Relaxed structures from a DFT study of atomic H adsorbed on amorphous HfO2 with 6.7 OH per nm²

They can include metastable forms and reference structures, such as a clean host or a free molecule. Learned potentials proposed many of the starting structures, and made any amorphous part.

A slab (H15Hf28O63, net moment 1 μB), relaxed in r2SCAN+rVV10 with the first 49 atoms held:
106
Lattice="11.0452 0 0 -0.3012 10.8186 0 0 0 30" pbc="T T F"
H 3.936 6.808 5
O 4.146 7.473 5.655
H 0.503 1.544 6.021
H 2.618 3.776 6.006
O 1.034 0.885 6.479
O 1.971 3.436 6.627
H 6.892 8.544 6.691
O 1.544 9.102 6.869
O 9.528 8.735 7.066
Hf 3.057 7.979 7.209
H 4.377 10.627 7.22
O 2.018 6.307 7.3
O 4.565 9.685 7.311
O 6.901 8.257 7.61
Hf -0.088 9.996 7.559
O 10.165 4.413 7.75
Hf 2.333 1.742 7.914
O 4.261 1.958 7.916
Hf 1.026 4.792 7.981
H 6.879 6.044 7.958
O 9.872 0.572 8.287
O 6.962 5.309 8.578
O 7.571 2.533 8.751
Hf 8.725 8.243 8.782
O 1.72 0.124 8.932
Hf 5.617 9.168 9.042
O 1.548 3.061 9.13
Hf 8.717 4.309 9.109
O 3.958 7.954 9.117
Hf 5.618 2.347 9.356
O 9.403 6.454 9.389
O 10.53 9.066 9.431
O 5.564 0.263 9.567
Hf 8.797 1.012 9.78
O 7.66 9.826 9.836
O 0.983 5.385 9.872
O 5.046 4.194 9.951
O 6.887 7.56 9.973
O 9.74 2.813 10.215
Hf 6.206 5.764 10.69
O 1.466 8.172 10.661
Hf 0.733 10.249 10.7
Hf -0.152 6.857 10.828
Hf 0.517 3.438 10.92
O 7.726 4.499 10.956
O 4.279 2.079 11.061
O 6.846 1.814 11.203
Hf 3.387 7.977 11.179
O 5.192 9.052 11.168
O 9.959 0.147 11.267
O 0.966 1.467 11.343
O 4.251 6.118 11.318
O 2.801 10.237 11.543
Hf 5.162 0.319 11.618
O 10.323 5.046 11.622
Hf 7.332 8.701 11.736
Hf 4.019 4.043 11.758
O 9.359 8.098 11.752
O 2.1 3.761 12.148
O 6.727 6.87 12.474
O 6.68 10.47 12.496
Hf 7.497 3.125 12.607
O 5.759 4.164 12.645
O 0.47 9.884 12.752
O 0.304 6.967 12.94
Hf 10.792 1.06 12.992
O 8.866 1.71 13.231
O -0.079 3.152 13.258
O 3.115 8.317 13.308
O 4.463 0.276 13.524
Hf 10.236 5.173 13.599
Hf 10.055 8.583 13.67
Hf 2.328 10.201 13.692
O 8.291 4.694 13.807
O 7.92 8.757 13.816
O 3.301 5.04 13.893
H 5.82 4.794 13.953
Hf 2.111 6.701 14.025
Hf 7.918 0.133 14.14
O 1.564 1.233 14.095
O 6.627 1.872 14.179
Hf 1.878 3.317 14.172
Hf 7.397 6.664 14.377
O 9.625 10.507 14.399
O 3.887 2.789 14.516
O 9.429 6.852 14.641
O 0.829 5.081 14.726
O 5.911 5.253 14.868
O 0.98 8.623 14.906
Hf 5.008 1.301 15.18
O 6.274 10.619 15.72
O 3.125 10.69 15.723
Hf 4.218 4.605 15.818
O 3.184 6.502 15.872
O 6.612 7.644 15.943
H 0.952 8.675 15.865
H 6.203 9.673 15.969
O 2.315 3.674 16.277
H 2.767 0.142 16.369
H 1.666 4.299 16.62
H 3.38 7.041 16.64
H 6.054 7.137 16.55
O 5.129 2.776 16.713
H 5.763 2.857 17.427
O 4.831 5.488 17.532
H 5.299 5.089 18.265

A slab (H15Hf28O63, net moment 1 μB), relaxed in r2SCAN+rVV10 with the first 49 atoms held:
106
Lattice="11.0452 0 0 -0.3012 10.8186 0 0 0 30" pbc="T T F"
H 3.936 6.808 5
O 4.146 7.473 5.655
H 0.503 1.544 6.021
H 2.618 3.776 6.006
O 1.034 0.885 6.479
O 1.971 3.436 6.627
H 6.892 8.544 6.691
O 1.544 9.102 6.869
O 9.528 8.735 7.066
Hf 3.057 7.979 7.209
H 4.377 10.627 7.22
O 2.018 6.307 7.3
O 4.565 9.685 7.311
O 6.901 8.257 7.61
Hf -0.088 9.996 7.559
O 10.165 4.413 7.75
Hf 2.333 1.742 7.914
O 4.261 1.958 7.916
Hf 1.026 4.792 7.981
H 6.879 6.044 7.958
O 9.872 0.572 8.287
O 6.962 5.309 8.578
O 7.571 2.533 8.751
Hf 8.725 8.243 8.782
O 1.72 0.124 8.932
Hf 5.617 9.168 9.042
O 1.548 3.061 9.13
Hf 8.717 4.309 9.109
O 3.958 7.954 9.117
Hf 5.618 2.347 9.356
O 9.403 6.454 9.389
O 10.53 9.066 9.431
O 5.564 0.263 9.567
Hf 8.797 1.012 9.78
O 7.66 9.826 9.836
O 0.983 5.385 9.872
O 5.046 4.194 9.951
O 6.887 7.56 9.973
O 9.74 2.813 10.215
Hf 6.206 5.764 10.69
O 1.466 8.172 10.661
Hf 0.733 10.249 10.7
Hf -0.152 6.857 10.828
Hf 0.517 3.438 10.92
O 7.726 4.499 10.956
O 4.279 2.079 11.061
O 6.846 1.814 11.203
Hf 3.387 7.977 11.179
O 5.192 9.052 11.168
O 9.956 0.165 11.263
O 0.981 1.477 11.336
O 4.174 6.114 11.326
O 2.798 10.18 11.547
Hf 5.147 0.297 11.634
O 10.302 5.04 11.607
Hf 7.384 8.701 11.742
Hf 4.029 4.007 11.769
O 9.407 8.094 11.791
O 2.093 3.873 12.158
O 6.731 6.892 12.468
O 6.689 10.462 12.487
Hf 7.477 3.118 12.599
O 5.776 4.247 12.609
O 0.453 9.905 12.728
O 0.391 6.876 12.923
Hf 10.793 1.065 12.99
O -0.06 3.154 13.223
O 3.026 8.115 13.238
O 8.864 1.731 13.258
O 4.435 0.15 13.534
Hf 10.232 5.15 13.6
O 8.262 4.718 13.772
Hf 10.162 8.595 13.752
O 7.943 8.77 13.834
Hf 2.249 10.088 13.763
H 5.809 4.873 13.926
O 3.22 5.203 14.008
Hf 7.916 0.134 14.139
O 1.578 1.224 14.069
O 6.567 1.867 14.09
Hf 1.871 3.328 14.159
O 3.909 2.858 14.295
Hf 7.413 6.718 14.378
Hf 1.942 6.805 14.369
O 9.632 10.521 14.391
O 9.455 6.841 14.622
O 0.776 5.058 14.81
O 5.891 5.317 14.845
O 1.001 8.623 14.858
Hf 4.934 1.327 15.087
H 9.298 3.923 15.414
O 3.118 10.684 15.712
O 6.25 10.705 15.709
Hf 4.196 4.679 15.8
O 6.615 7.675 15.946
H 6.156 9.774 15.993
O 2.363 3.588 16.243
O 2.969 6.463 16.162
H 6.031 7.169 16.53
H 2.516 10.74 16.459
O 5.062 2.813 16.604
H 1.689 4.154 16.635
H 3.172 6.924 16.98
H 5.49 2.821 17.461
O 4.912 5.544 17.487
H 5.649 5.217 18.005
